Relaxed structures from a DFT study of these cases:
- a 2-atom Pd cluster on bare θ-TaN(0001), ending in Ta
- a single Pd adatom on bare θ-TaN(0001), ending in Ta
- a 3-atom Pd cluster on bare θ-TaN(0001), ending in Ta
- a 4-atom Pd cluster on bare θ-TaN(0001), ending in Ta
- a 5-atom Pd cluster on bare θ-TaN(0001), ending in Ta
- a 6-atom Pd cluster on bare θ-TaN(0001), ending in Ta

They can include metastable forms and reference structures, such as a clean host or a free molecule. Learned potentials proposed many of the starting structures, and made any amorphous part.

A slab (N36Pd5Ta48), relaxed in PBEsol with the first 36 atoms held:
89
Lattice="10.1499 0 0 -5.0749 8.79 0 0 0 27.1" pbc="T T F"
Ta 0 0 2
Ta 5.075 0 2
Ta 2.537 1.465 2
Ta 7.612 1.465 2
Ta 0 2.93 2
Ta 5.075 2.93 2
Ta -2.538 4.395 2
Ta 2.537 4.395 2
Ta 0 5.86 2
Ta 5.075 5.86 2
Ta -2.538 7.325 2
Ta 2.537 7.325 2
N 3.383 0 3.44
N 8.458 0 3.44
N 0.846 1.465 3.44
N 5.921 1.465 3.44
N -1.692 2.93 3.44
N 3.383 2.93 3.44
N 0.846 4.395 3.44
N 5.921 4.395 3.44
N -1.692 5.86 3.44
N 3.383 5.86 3.44
N -4.229 7.325 3.44
N 0.846 7.325 3.44
Ta 0 0 4.88
Ta 5.075 0 4.88
Ta 2.537 1.465 4.88
Ta 7.612 1.465 4.88
Ta 0 2.93 4.88
Ta 5.075 2.93 4.88
Ta -2.538 4.395 4.88
Ta 2.537 4.395 4.88
Ta 0 5.86 4.88
Ta 5.075 5.86 4.88
Ta -2.538 7.325 4.88
Ta 2.537 7.325 4.88
N 8.458 0.002 6.316
N 0.847 1.464 6.315
N 5.92 1.467 6.318
N -1.69 2.931 6.314
N 3.383 2.929 6.318
N 0.847 4.394 6.315
N 5.92 4.394 6.318
N -1.693 5.858 6.314
N 3.382 5.862 6.315
N 0.847 7.327 6.313
N 5.919 7.324 6.318
N -1.693 8.788 6.314
Ta 0.002 5.86 7.749
Ta -0.001 0 7.755
Ta 5.073 0.001 7.754
Ta 2.539 1.46 7.758
Ta 7.613 1.47 7.757
Ta 0.003 2.93 7.754
Ta 5.073 2.929 7.762
Ta 2.539 4.396 7.756
Ta 7.612 4.393 7.759
Ta 5.072 5.86 7.758
Ta -2.54 7.32 7.755
Ta 2.537 7.33 7.756
N 8.456 0.013 9.156
N 0.847 1.465 9.154
N 5.923 1.461 9.175
N -1.671 2.939 9.163
N 3.369 2.924 9.184
N 0.849 4.401 9.152
N 5.917 4.393 9.177
N -1.682 5.848 9.152
N 3.367 5.877 9.157
N 0.847 7.326 9.155
N 5.914 7.323 9.176
N -1.693 8.772 9.153
Ta -0.009 0.023 10.629
Ta 2.509 1.413 10.633
Ta 7.656 1.478 10.628
Ta 0.042 2.934 10.621
Ta 5.061 2.927 10.635
Ta -2.502 4.391 10.638
Ta 2.512 4.428 10.627
Ta 0.006 5.866 10.602
Ta 5.03 5.871 10.626
Ta -2.514 7.297 10.628
Ta 2.509 7.371 10.627
Ta -0.008 8.754 10.621
Pd 5.951 1.429 12.591
Pd 3.303 2.917 12.592
Pd 5.922 4.403 12.63
Pd -4.174 7.302 12.574
Pd 5.032 2.886 14.516

A slab (N36Pd5Ta48, net moment 4 μB), relaxed in r2SCAN+rVV10 with the first 36 atoms held:
89
Lattice="10.1499 0 0 -5.0749 8.79 0 0 0 27.1" pbc="T T F"
Ta 0 0 2
Ta 5.075 0 2
Ta 2.537 1.465 2
Ta 7.612 1.465 2
Ta 0 2.93 2
Ta 5.075 2.93 2
Ta -2.538 4.395 2
Ta 2.537 4.395 2
Ta 0 5.86 2
Ta 5.075 5.86 2
Ta -2.538 7.325 2
Ta 2.537 7.325 2
N 3.383 0 3.44
N 8.458 0 3.44
N 0.846 1.465 3.44
N 5.921 1.465 3.44
N -1.692 2.93 3.44
N 3.383 2.93 3.44
N 0.846 4.395 3.44
N 5.921 4.395 3.44
N -1.692 5.86 3.44
N 3.383 5.86 3.44
N -4.229 7.325 3.44
N 0.846 7.325 3.44
Ta 0 0 4.88
Ta 5.075 0 4.88
Ta 2.537 1.465 4.88
Ta 7.612 1.465 4.88
Ta 0 2.93 4.88
Ta 5.075 2.93 4.88
Ta -2.538 4.395 4.88
Ta 2.537 4.395 4.88
Ta 0 5.86 4.88
Ta 5.075 5.86 4.88
Ta -2.538 7.325 4.88
Ta 2.537 7.325 4.88
N 3.385 -0.001 6.322
N 8.458 0 6.326
N 0.846 1.466 6.322
N 5.92 1.464 6.326
N -1.691 2.931 6.322
N 3.383 2.929 6.325
N 0.845 4.394 6.323
N 5.919 4.396 6.322
N -1.693 5.859 6.325
N 3.383 5.861 6.322
N 0.846 7.326 6.322
N 5.919 7.324 6.326
Ta -0.001 0.001 7.767
Ta 5.077 -0.001 7.77
Ta 2.54 1.464 7.766
Ta 7.613 1.465 7.767
Ta 0 2.931 7.766
Ta 5.074 2.928 7.767
Ta 2.537 4.394 7.764
Ta 7.61 4.397 7.766
Ta -0.001 5.859 7.764
Ta 5.073 5.861 7.77
Ta -2.539 7.323 7.767
Ta 2.539 7.327 7.769
N 8.463 0.009 9.193
N 0.85 1.478 9.175
N 5.925 1.465 9.197
N -1.683 2.941 9.175
N 3.378 2.93 9.194
N 0.846 4.396 9.177
N 5.915 4.398 9.172
N -1.689 5.855 9.194
N 3.376 5.86 9.174
N -4.232 7.329 9.197
N 0.849 7.319 9.174
N -1.687 8.786 9.172
Ta 0.018 0.042 10.65
Ta 7.64 1.502 10.65
Ta 2.527 4.412 10.648
Ta 0.019 5.859 10.648
Ta 2.527 1.442 10.652
Ta 0.008 2.944 10.657
Ta 5.096 2.951 10.652
Ta 7.597 4.375 10.652
Ta 5.035 5.833 10.669
Ta 2.519 7.293 10.667
Ta -2.53 7.354 10.652
Ta -0.004 8.742 10.669
Pd 3.412 2.848 12.622
Pd -1.777 5.845 12.622
Pd 5.936 1.38 12.657
Pd 5.839 7.296 12.657
Pd 3.35 8.733 12.65

A slab (N36Pd5Ta48), relaxed in RPBE with the first 36 atoms held:
89
Lattice="10.1499 0 0 -5.0749 8.79 0 0 0 27.1" pbc="T T F"
Ta 0 0 2
Ta 5.075 0 2
Ta 2.537 1.465 2
Ta 7.612 1.465 2
Ta 0 2.93 2
Ta 5.075 2.93 2
Ta -2.538 4.395 2
Ta 2.537 4.395 2
Ta 0 5.86 2
Ta 5.075 5.86 2
Ta -2.538 7.325 2
Ta 2.537 7.325 2
N 3.383 0 3.44
N 8.458 0 3.44
N 0.846 1.465 3.44
N 5.921 1.465 3.44
N -1.692 2.93 3.44
N 3.383 2.93 3.44
N 0.846 4.395 3.44
N 5.921 4.395 3.44
N -1.692 5.86 3.44
N 3.383 5.86 3.44
N -4.229 7.325 3.44
N 0.846 7.325 3.44
Ta 0 0 4.88
Ta 5.075 0 4.88
Ta 2.537 1.465 4.88
Ta 7.612 1.465 4.88
Ta 0 2.93 4.88
Ta 5.075 2.93 4.88
Ta -2.538 4.395 4.88
Ta 2.537 4.395 4.88
Ta 0 5.86 4.88
Ta 5.075 5.86 4.88
Ta -2.538 7.325 4.88
Ta 2.537 7.325 4.88
N 3.384 -0.001 6.346
N 8.458 0 6.349
N 0.846 1.465 6.345
N 5.92 1.464 6.348
N -1.692 2.931 6.345
N 3.383 2.929 6.348
N 0.845 4.395 6.345
N 5.919 4.396 6.346
N -1.693 5.86 6.348
N 3.383 5.861 6.345
N 0.846 7.326 6.344
N 5.92 7.324 6.348
Ta 0 0 7.812
Ta 5.076 -0.001 7.815
Ta 2.539 1.464 7.81
Ta 7.612 1.465 7.812
Ta 0 2.93 7.809
Ta 5.074 2.928 7.812
Ta 2.538 4.394 7.807
Ta 7.61 4.396 7.811
Ta -0.001 5.86 7.807
Ta 5.074 5.861 7.815
Ta -2.539 7.323 7.812
Ta 2.538 7.327 7.812
N 0.85 1.476 9.244
N -1.684 2.939 9.244
N 0.846 4.396 9.24
N 5.915 4.397 9.242
N 3.378 5.862 9.242
N 0.85 7.321 9.242
N -1.687 8.786 9.242
N 8.463 0.008 9.26
N 5.923 1.465 9.266
N 3.378 2.93 9.261
N -1.689 5.855 9.261
N -4.231 7.327 9.266
Ta 0.017 0.036 10.74
Ta 2.526 1.446 10.739
Ta 7.635 1.498 10.74
Ta 0.008 2.944 10.738
Ta 5.09 2.951 10.743
Ta 2.525 4.415 10.727
Ta 7.601 4.375 10.739
Ta 0.023 5.86 10.727
Ta -2.527 7.349 10.743
Ta 5.042 5.838 10.756
Ta 2.522 7.299 10.75
Ta -0.004 8.751 10.756
Pd 5.927 1.395 12.806
Pd 3.375 2.873 12.768
Pd -1.737 5.825 12.768
Pd 5.856 7.296 12.806
Pd 3.353 8.737 12.799

A slab (N36Pd5Ta48, net moment 4 μB), relaxed in r2SCAN+rVV10 with the first 36 atoms held:
89
Lattice="10.1499 0 0 -5.0749 8.79 0 0 0 27.1" pbc="T T F"
Ta 0 0 2
Ta 5.075 0 2
Ta 2.537 1.465 2
Ta 7.612 1.465 2
Ta 0 2.93 2
Ta 5.075 2.93 2
Ta -2.538 4.395 2
Ta 2.537 4.395 2
Ta 0 5.86 2
Ta 5.075 5.86 2
Ta -2.538 7.325 2
Ta 2.537 7.325 2
N 3.383 0 3.44
N 8.458 0 3.44
N 0.846 1.465 3.44
N 5.921 1.465 3.44
N -1.692 2.93 3.44
N 3.383 2.93 3.44
N 0.846 4.395 3.44
N 5.921 4.395 3.44
N -1.692 5.86 3.44
N 3.383 5.86 3.44
N -4.229 7.325 3.44
N 0.846 7.325 3.44
Ta 0 0 4.88
Ta 5.075 0 4.88
Ta 2.537 1.465 4.88
Ta 7.612 1.465 4.88
Ta 0 2.93 4.88
Ta 5.075 2.93 4.88
Ta -2.538 4.395 4.88
Ta 2.537 4.395 4.88
Ta 0 5.86 4.88
Ta 5.075 5.86 4.88
Ta -2.538 7.325 4.88
Ta 2.537 7.325 4.88
N 3.384 0 6.325
N 8.457 0.001 6.322
N 0.849 1.467 6.322
N 5.919 1.467 6.327
N -1.692 2.932 6.327
N 3.386 2.93 6.327
N 0.845 4.394 6.324
N 5.92 4.395 6.328
N -1.693 5.858 6.327
N 3.381 5.859 6.32
N -4.227 7.326 6.32
N 0.842 7.323 6.322
Ta 0.003 0.002 7.759
Ta 2.544 1.465 7.769
Ta 7.612 1.466 7.765
Ta 0.001 2.928 7.768
Ta 5.077 2.934 7.781
Ta 2.536 4.393 7.766
Ta 7.608 4.395 7.779
Ta -0.004 5.854 7.769
Ta 5.073 5.864 7.76
Ta -2.535 7.325 7.767
Ta 2.534 7.324 7.759
Ta 0.001 8.788 7.769
N 0.863 1.458 9.168
N 5.915 1.463 9.198
N -1.687 2.935 9.197
N 3.385 2.936 9.189
N 0.85 4.386 9.192
N 5.903 4.424 9.2
N -1.698 5.861 9.189
N 3.363 5.859 9.163
N -4.219 7.341 9.163
N 0.842 7.306 9.169
N -1.685 8.782 9.194
N 3.39 8.779 9.182
Ta 0.042 0.014 10.645
Ta 7.616 1.459 10.625
Ta 5.033 5.932 10.627
Ta 2.505 7.294 10.644
Ta 2.553 1.476 10.661
Ta 0.034 2.911 10.658
Ta 5.049 2.961 10.7
Ta -2.552 4.436 10.693
Ta 2.539 4.406 10.65
Ta -0.017 5.849 10.662
Ta -2.548 7.328 10.653
Ta 0.002 8.75 10.658
Pd 3.396 8.761 12.603
Pd 4.483 1.327 12.715
Pd -0.915 4.052 12.717
Pd 5.782 4.669 12.683
Pd 7.045 2.355 12.838

A slab (N36Pd5Ta48), relaxed in RPBE with the first 36 atoms held:
89
Lattice="10.1499 0 0 -5.0749 8.79 0 0 0 27.1" pbc="T T F"
Ta 0 0 2
Ta 5.075 0 2
Ta 2.537 1.465 2
Ta 7.612 1.465 2
Ta 0 2.93 2
Ta 5.075 2.93 2
Ta -2.538 4.395 2
Ta 2.537 4.395 2
Ta 0 5.86 2
Ta 5.075 5.86 2
Ta -2.538 7.325 2
Ta 2.537 7.325 2
N 3.383 0 3.44
N 8.458 0 3.44
N 0.846 1.465 3.44
N 5.921 1.465 3.44
N -1.692 2.93 3.44
N 3.383 2.93 3.44
N 0.846 4.395 3.44
N 5.921 4.395 3.44
N -1.692 5.86 3.44
N 3.383 5.86 3.44
N -4.229 7.325 3.44
N 0.846 7.325 3.44
Ta 0 0 4.88
Ta 5.075 0 4.88
Ta 2.537 1.465 4.88
Ta 7.612 1.465 4.88
Ta 0 2.93 4.88
Ta 5.075 2.93 4.88
Ta -2.538 4.395 4.88
Ta 2.537 4.395 4.88
Ta 0 5.86 4.88
Ta 5.075 5.86 4.88
Ta -2.538 7.325 4.88
Ta 2.537 7.325 4.88
N 8.457 0.002 6.347
N 0.847 1.464 6.343
N 5.922 1.465 6.347
N 3.385 2.93 6.343
N 8.457 2.929 6.347
N 0.846 4.394 6.341
N 5.919 4.397 6.347
N -1.693 5.858 6.343
N 3.383 5.862 6.344
N 0.845 7.323 6.343
N 5.919 7.326 6.344
N -1.691 8.789 6.341
Ta -0.002 0.004 7.814
Ta 2.541 1.464 7.807
Ta 7.611 1.467 7.824
Ta 0.002 2.927 7.808
Ta 5.078 2.932 7.815
Ta 2.54 4.395 7.805
Ta 7.609 4.393 7.815
Ta -0.001 5.856 7.807
Ta 5.072 5.864 7.816
Ta -2.539 7.323 7.805
Ta 2.535 7.328 7.814
Ta 0.001 8.787 7.808
N 0.867 1.464 9.238
N 3.385 2.93 9.237
N 0.859 4.389 9.234
N -1.693 5.858 9.237
N 3.371 5.866 9.239
N -4.229 7.338 9.239
N 0.836 7.306 9.238
N -1.694 8.775 9.234
N 8.454 0.006 9.274
N 5.912 1.46 9.265
N -1.683 2.935 9.264
N 5.91 4.413 9.267
Ta 0.036 0.008 10.742
Ta 2.575 1.448 10.732
Ta 0.056 2.933 10.722
Ta 5.036 2.941 10.743
Ta -2.528 4.434 10.742
Ta 2.542 4.396 10.722
Ta -0.004 5.819 10.732
Ta -2.54 7.322 10.722
Ta 2.512 7.298 10.743
Ta -0.031 8.743 10.722
Ta 7.607 1.474 10.772
Ta 5.036 5.926 10.754
Pd 5.776 1.405 12.789
Pd -1.568 3.025 12.789
Pd 5.917 4.402 12.791
Pd 3.405 8.753 12.788
Pd 7.547 1.578 14.754

A slab (N36Pd6Ta48), relaxed in PBEsol with the first 36 atoms held:
90
Lattice="10.1499 0 0 -5.0749 8.79 0 0 0 27.1" pbc="T T F"
Ta 0 0 2
Ta 5.075 0 2
Ta 2.537 1.465 2
Ta 7.612 1.465 2
Ta 0 2.93 2
Ta 5.075 2.93 2
Ta -2.538 4.395 2
Ta 2.537 4.395 2
Ta 0 5.86 2
Ta 5.075 5.86 2
Ta -2.538 7.325 2
Ta 2.537 7.325 2
N 3.383 0 3.44
N 8.458 0 3.44
N 0.846 1.465 3.44
N 5.921 1.465 3.44
N -1.692 2.93 3.44
N 3.383 2.93 3.44
N 0.846 4.395 3.44
N 5.921 4.395 3.44
N -1.692 5.86 3.44
N 3.383 5.86 3.44
N -4.229 7.325 3.44
N 0.846 7.325 3.44
Ta 0 0 4.88
Ta 5.075 0 4.88
Ta 2.537 1.465 4.88
Ta 7.612 1.465 4.88
Ta 0 2.93 4.88
Ta 5.075 2.93 4.88
Ta -2.538 4.395 4.88
Ta 2.537 4.395 4.88
Ta 0 5.86 4.88
Ta 5.075 5.86 4.88
Ta -2.538 7.325 4.88
Ta 2.537 7.325 4.88
N 3.383 0 6.318
N 8.458 0 6.315
N 0.846 1.465 6.315
N 5.92 1.466 6.318
N -1.692 2.93 6.319
N 3.384 2.93 6.318
N 0.846 4.396 6.315
N 5.92 4.394 6.318
N -1.692 5.86 6.315
N 3.383 5.86 6.319
N -4.23 7.325 6.315
N 0.845 7.325 6.315
Ta 0 0 7.755
Ta 5.073 0 7.755
Ta 2.538 1.463 7.755
Ta 7.613 1.467 7.756
Ta 0.001 2.93 7.754
Ta 5.075 2.93 7.762
Ta -2.537 4.393 7.756
Ta 2.538 4.397 7.756
Ta 0 5.86 7.755
Ta 5.073 5.86 7.756
Ta -2.538 7.324 7.754
Ta 2.537 7.326 7.754
N 8.465 0 9.157
N 0.842 1.459 9.156
N 5.926 1.457 9.174
N -1.676 2.93 9.173
N 3.373 2.93 9.174
N 0.842 4.401 9.157
N 5.926 4.404 9.173
N -1.684 5.861 9.157
N 3.375 5.874 9.173
N -4.232 7.332 9.157
N 0.842 7.319 9.156
N -1.7 8.776 9.172
Ta 0 0 10.63
Ta 7.636 1.431 10.629
Ta 2.496 1.461 10.629
Ta 0.022 2.93 10.627
Ta 5.075 2.93 10.638
Ta -2.514 4.43 10.629
Ta 2.496 4.399 10.629
Ta 0 5.86 10.63
Ta 5.093 5.898 10.629
Ta -2.549 7.306 10.627
Ta 2.526 7.345 10.627
Ta 0.017 8.752 10.629
Pd 3.425 0.073 12.596
Pd 8.376 2.931 12.595
Pd 3.425 5.789 12.595
Pd 5.917 1.472 12.657
Pd 3.391 2.931 12.657
Pd 5.915 4.385 12.657

A slab (N36Pd6Ta48), relaxed in PBEsol with the first 36 atoms held:
90
Lattice="10.1499 0 0 -5.0749 8.79 0 0 0 27.1" pbc="T T F"
Ta 0 0 2
Ta 5.075 0 2
Ta 2.537 1.465 2
Ta 7.612 1.465 2
Ta 0 2.93 2
Ta 5.075 2.93 2
Ta -2.538 4.395 2
Ta 2.537 4.395 2
Ta 0 5.86 2
Ta 5.075 5.86 2
Ta -2.538 7.325 2
Ta 2.537 7.325 2
N 3.383 0 3.44
N 8.458 0 3.44
N 0.846 1.465 3.44
N 5.921 1.465 3.44
N -1.692 2.93 3.44
N 3.383 2.93 3.44
N 0.846 4.395 3.44
N 5.921 4.395 3.44
N -1.692 5.86 3.44
N 3.383 5.86 3.44
N -4.229 7.325 3.44
N 0.846 7.325 3.44
Ta 0 0 4.88
Ta 5.075 0 4.88
Ta 2.537 1.465 4.88
Ta 7.612 1.465 4.88
Ta 0 2.93 4.88
Ta 5.075 2.93 4.88
Ta -2.538 4.395 4.88
Ta 2.537 4.395 4.88
Ta 0 5.86 4.88
Ta 5.075 5.86 4.88
Ta -2.538 7.325 4.88
Ta 2.537 7.325 4.88
N 3.383 -0.001 6.317
N 8.458 0.002 6.313
N 0.845 1.468 6.318
N 5.921 1.465 6.315
N -1.691 2.931 6.316
N 3.384 2.929 6.316
N 0.846 4.396 6.315
N 5.92 4.392 6.318
N -1.692 5.861 6.317
N 3.383 5.859 6.313
N -4.229 7.325 6.315
N 0.846 7.325 6.316
Ta -0.001 0.004 7.752
Ta 2.536 1.464 7.758
Ta 7.613 1.467 7.754
Ta 0 2.933 7.759
Ta 5.075 2.927 7.759
Ta 2.538 4.393 7.754
Ta 7.611 4.396 7.759
Ta 0.001 5.862 7.756
Ta 5.075 5.856 7.752
Ta -2.54 7.325 7.759
Ta 2.537 7.325 7.751
Ta 0.001 8.788 7.756
N 8.448 0.007 9.151
N 0.838 1.481 9.178
N 5.932 1.457 9.16
N -1.692 2.932 9.156
N 3.383 2.929 9.155
N 0.857 4.403 9.16
N 5.913 4.379 9.178
N -1.684 5.863 9.176
N 3.373 5.854 9.15
N 0.862 7.325 9.155
N 5.902 7.325 9.161
N -1.684 8.789 9.175
Ta 5.11 0.005 10.625
Ta 10.099 0.006 10.612
Ta 2.557 1.491 10.632
Ta 7.616 1.469 10.624
Ta 5.065 2.884 10.639
Ta -0.01 2.976 10.639
Ta -2.518 4.371 10.633
Ta 2.54 4.391 10.624
Ta 0.034 5.856 10.626
Ta 5.024 5.853 10.612
Ta -2.546 7.327 10.632
Ta 2.556 7.325 10.614
Pd 0.888 1.375 12.606
Pd 5.961 4.482 12.607
Pd -1.675 5.896 12.624
Pd 5.839 7.325 12.628
Pd -1.669 8.764 12.622
Pd -2.649 7.336 14.584

A slab (N36Pd6Ta48), relaxed in PBEsol with the first 36 atoms held:
90
Lattice="10.1499 0 0 -5.0749 8.79 0 0 0 27.1" pbc="T T F"
Ta 0 0 2
Ta 5.075 0 2
Ta 2.537 1.465 2
Ta 7.612 1.465 2
Ta 0 2.93 2
Ta 5.075 2.93 2
Ta -2.538 4.395 2
Ta 2.537 4.395 2
Ta 0 5.86 2
Ta 5.075 5.86 2
Ta -2.538 7.325 2
Ta 2.537 7.325 2
N 3.383 0 3.44
N 8.458 0 3.44
N 0.846 1.465 3.44
N 5.921 1.465 3.44
N -1.692 2.93 3.44
N 3.383 2.93 3.44
N 0.846 4.395 3.44
N 5.921 4.395 3.44
N -1.692 5.86 3.44
N 3.383 5.86 3.44
N -4.229 7.325 3.44
N 0.846 7.325 3.44
Ta 0 0 4.88
Ta 5.075 0 4.88
Ta 2.537 1.465 4.88
Ta 7.612 1.465 4.88
Ta 0 2.93 4.88
Ta 5.075 2.93 4.88
Ta -2.538 4.395 4.88
Ta 2.537 4.395 4.88
Ta 0 5.86 4.88
Ta 5.075 5.86 4.88
Ta -2.538 7.325 4.88
Ta 2.537 7.325 4.88
N 3.384 0 6.317
N 8.461 0.001 6.317
N 0.846 1.466 6.315
N 5.92 1.464 6.317
N 3.383 2.931 6.316
N 8.457 2.93 6.316
N 0.845 4.394 6.313
N 5.92 4.395 6.315
N -1.694 5.858 6.317
N 3.385 5.86 6.313
N -4.229 7.326 6.316
N 0.845 7.325 6.315
Ta 0.002 0.002 7.759
Ta 2.538 1.467 7.756
Ta 7.612 1.463 7.758
Ta -0.002 2.93 7.754
Ta 5.072 2.93 7.756
Ta 2.537 4.395 7.751
Ta 7.609 4.394 7.759
Ta -0.004 5.858 7.751
Ta 5.076 5.862 7.754
Ta -2.536 7.324 7.758
Ta 2.541 7.327 7.751
Ta 0.001 8.788 7.759
N 0.845 4.383 9.15
N 3.393 5.855 9.15
N 3.381 0.007 9.176
N 8.476 0.001 9.177
N 0.846 1.479 9.16
N 5.915 1.47 9.176
N 3.375 2.943 9.156
N 8.456 2.929 9.155
N 5.908 4.401 9.16
N -1.702 5.845 9.177
N -4.228 7.326 9.156
N 0.855 7.309 9.16
Ta 0.044 0.015 10.638
Ta 2.517 1.492 10.626
Ta 7.623 1.494 10.631
Ta -0.006 2.931 10.624
Ta 5.061 2.962 10.625
Ta 2.527 4.413 10.614
Ta 7.576 4.364 10.638
Ta 0.019 5.811 10.61
Ta 5.077 5.866 10.624
Ta -2.569 7.33 10.631
Ta 2.57 7.284 10.61
Ta 0.006 8.78 10.633
Pd 3.407 0.03 12.624
Pd 5.884 1.464 12.623
Pd -1.636 5.94 12.605
Pd 0.895 7.238 12.626
Pd 3.282 8.781 12.606
Pd 0.068 8.681 14.578

A slab (N36Pd6Ta48, net moment 4 μB), relaxed in r2SCAN+rVV10 with the first 36 atoms held:
90
Lattice="10.1499 0 0 -5.0749 8.79 0 0 0 27.1" pbc="T T F"
Ta 0 0 2
Ta 5.075 0 2
Ta 2.537 1.465 2
Ta 7.612 1.465 2
Ta 0 2.93 2
Ta 5.075 2.93 2
Ta -2.538 4.395 2
Ta 2.537 4.395 2
Ta 0 5.86 2
Ta 5.075 5.86 2
Ta -2.538 7.325 2
Ta 2.537 7.325 2
N 3.383 0 3.44
N 8.458 0 3.44
N 0.846 1.465 3.44
N 5.921 1.465 3.44
N -1.692 2.93 3.44
N 3.383 2.93 3.44
N 0.846 4.395 3.44
N 5.921 4.395 3.44
N -1.692 5.86 3.44
N 3.383 5.86 3.44
N -4.229 7.325 3.44
N 0.846 7.325 3.44
Ta 0 0 4.88
Ta 5.075 0 4.88
Ta 2.537 1.465 4.88
Ta 7.612 1.465 4.88
Ta 0 2.93 4.88
Ta 5.075 2.93 4.88
Ta -2.538 4.395 4.88
Ta 2.537 4.395 4.88
Ta 0 5.86 4.88
Ta 5.075 5.86 4.88
Ta -2.538 7.325 4.88
Ta 2.537 7.325 4.88
N 3.383 0 6.324
N 8.458 0 6.321
N 0.846 1.465 6.321
N 5.92 1.466 6.324
N -1.692 2.93 6.324
N 3.384 2.93 6.324
N 0.846 4.395 6.321
N 5.92 4.394 6.324
N -1.692 5.86 6.321
N 3.383 5.86 6.324
N -4.23 7.325 6.321
N 0.845 7.325 6.321
Ta 0 0 7.765
Ta 5.072 0.001 7.768
Ta 2.539 1.464 7.768
Ta 7.613 1.467 7.768
Ta 0.001 2.93 7.765
Ta 5.075 2.93 7.775
Ta 2.539 4.396 7.768
Ta 7.613 4.393 7.768
Ta 0 5.86 7.765
Ta 5.072 5.859 7.768
Ta -2.538 7.324 7.765
Ta 2.537 7.326 7.765
N 8.464 0.001 9.172
N 0.843 1.459 9.172
N 5.925 1.457 9.194
N -1.675 2.93 9.191
N 3.374 2.93 9.194
N 0.843 4.401 9.172
N 5.925 4.403 9.194
N -1.686 5.859 9.172
N 3.374 5.875 9.191
N 0.842 7.32 9.172
N 5.917 7.33 9.172
N -1.701 8.775 9.191
Ta 0.025 2.93 10.65
Ta -2.551 7.303 10.65
Ta 2.524 7.347 10.649
Ta 0 0 10.656
Ta 7.638 1.431 10.656
Ta 2.495 1.46 10.656
Ta 5.075 2.93 10.667
Ta -2.512 4.429 10.655
Ta 2.495 4.4 10.656
Ta 0 5.86 10.656
Ta 5.091 5.899 10.656
Ta 0.016 8.751 10.656
Pd 3.416 0.057 12.636
Pd 8.391 2.93 12.635
Pd 3.416 5.803 12.635
Pd 5.922 1.462 12.698
Pd 3.381 2.93 12.698
Pd 5.922 4.398 12.698

A slab (N36Pd6Ta48), relaxed in RPBE with the first 36 atoms held:
90
Lattice="10.1499 0 0 -5.0749 8.79 0 0 0 27.1" pbc="T T F"
Ta 0 0 2
Ta 5.075 0 2
Ta 2.537 1.465 2
Ta 7.612 1.465 2
Ta 0 2.93 2
Ta 5.075 2.93 2
Ta -2.538 4.395 2
Ta 2.537 4.395 2
Ta 0 5.86 2
Ta 5.075 5.86 2
Ta -2.538 7.325 2
Ta 2.537 7.325 2
N 3.383 0 3.44
N 8.458 0 3.44
N 0.846 1.465 3.44
N 5.921 1.465 3.44
N -1.692 2.93 3.44
N 3.383 2.93 3.44
N 0.846 4.395 3.44
N 5.921 4.395 3.44
N -1.692 5.86 3.44
N 3.383 5.86 3.44
N -4.229 7.325 3.44
N 0.846 7.325 3.44
Ta 0 0 4.88
Ta 5.075 0 4.88
Ta 2.537 1.465 4.88
Ta 7.612 1.465 4.88
Ta 0 2.93 4.88
Ta 5.075 2.93 4.88
Ta -2.538 4.395 4.88
Ta 2.537 4.395 4.88
Ta 0 5.86 4.88
Ta 5.075 5.86 4.88
Ta -2.538 7.325 4.88
Ta 2.537 7.325 4.88
N 3.383 0 6.347
N 8.458 0.001 6.343
N 0.846 1.465 6.343
N 5.92 1.467 6.348
N -1.692 2.93 6.346
N 3.385 2.93 6.347
N 0.846 4.395 6.343
N 5.92 4.394 6.347
N -1.692 5.859 6.343
N 3.383 5.86 6.347
N 0.845 7.325 6.343
N 5.92 7.325 6.343
Ta 0 0 7.808
Ta 5.073 0.001 7.812
Ta 2.539 1.464 7.812
Ta 7.612 1.467 7.812
Ta 0.001 2.93 7.808
Ta 5.075 2.93 7.824
Ta 2.539 4.396 7.812
Ta 7.612 4.393 7.812
Ta 0 5.86 7.808
Ta 5.073 5.859 7.812
Ta -2.538 7.324 7.808
Ta 2.537 7.326 7.808
N 8.463 0.003 9.239
N 0.845 1.459 9.239
N 0.846 4.401 9.239
N -1.686 5.857 9.239
N 0.84 7.322 9.239
N 5.915 7.328 9.239
N 5.923 1.46 9.264
N -1.676 2.93 9.257
N 3.377 2.93 9.264
N 5.923 4.4 9.264
N 3.375 5.873 9.257
N -1.7 8.776 9.257
Ta 0 0 10.737
Ta 7.637 1.438 10.744
Ta 2.501 1.457 10.744
Ta 0.03 2.93 10.729
Ta -2.513 4.422 10.743
Ta 2.501 4.403 10.744
Ta 0 5.86 10.737
Ta 5.085 5.895 10.743
Ta -2.553 7.299 10.73
Ta 2.522 7.351 10.73
Ta 0.011 8.755 10.744
Ta 5.075 2.93 10.774
Pd 3.39 0.013 12.783
Pd 3.341 2.931 12.85
Pd 8.446 2.93 12.782
Pd 3.39 5.849 12.782
Pd 5.943 1.428 12.85
Pd 5.942 4.433 12.85
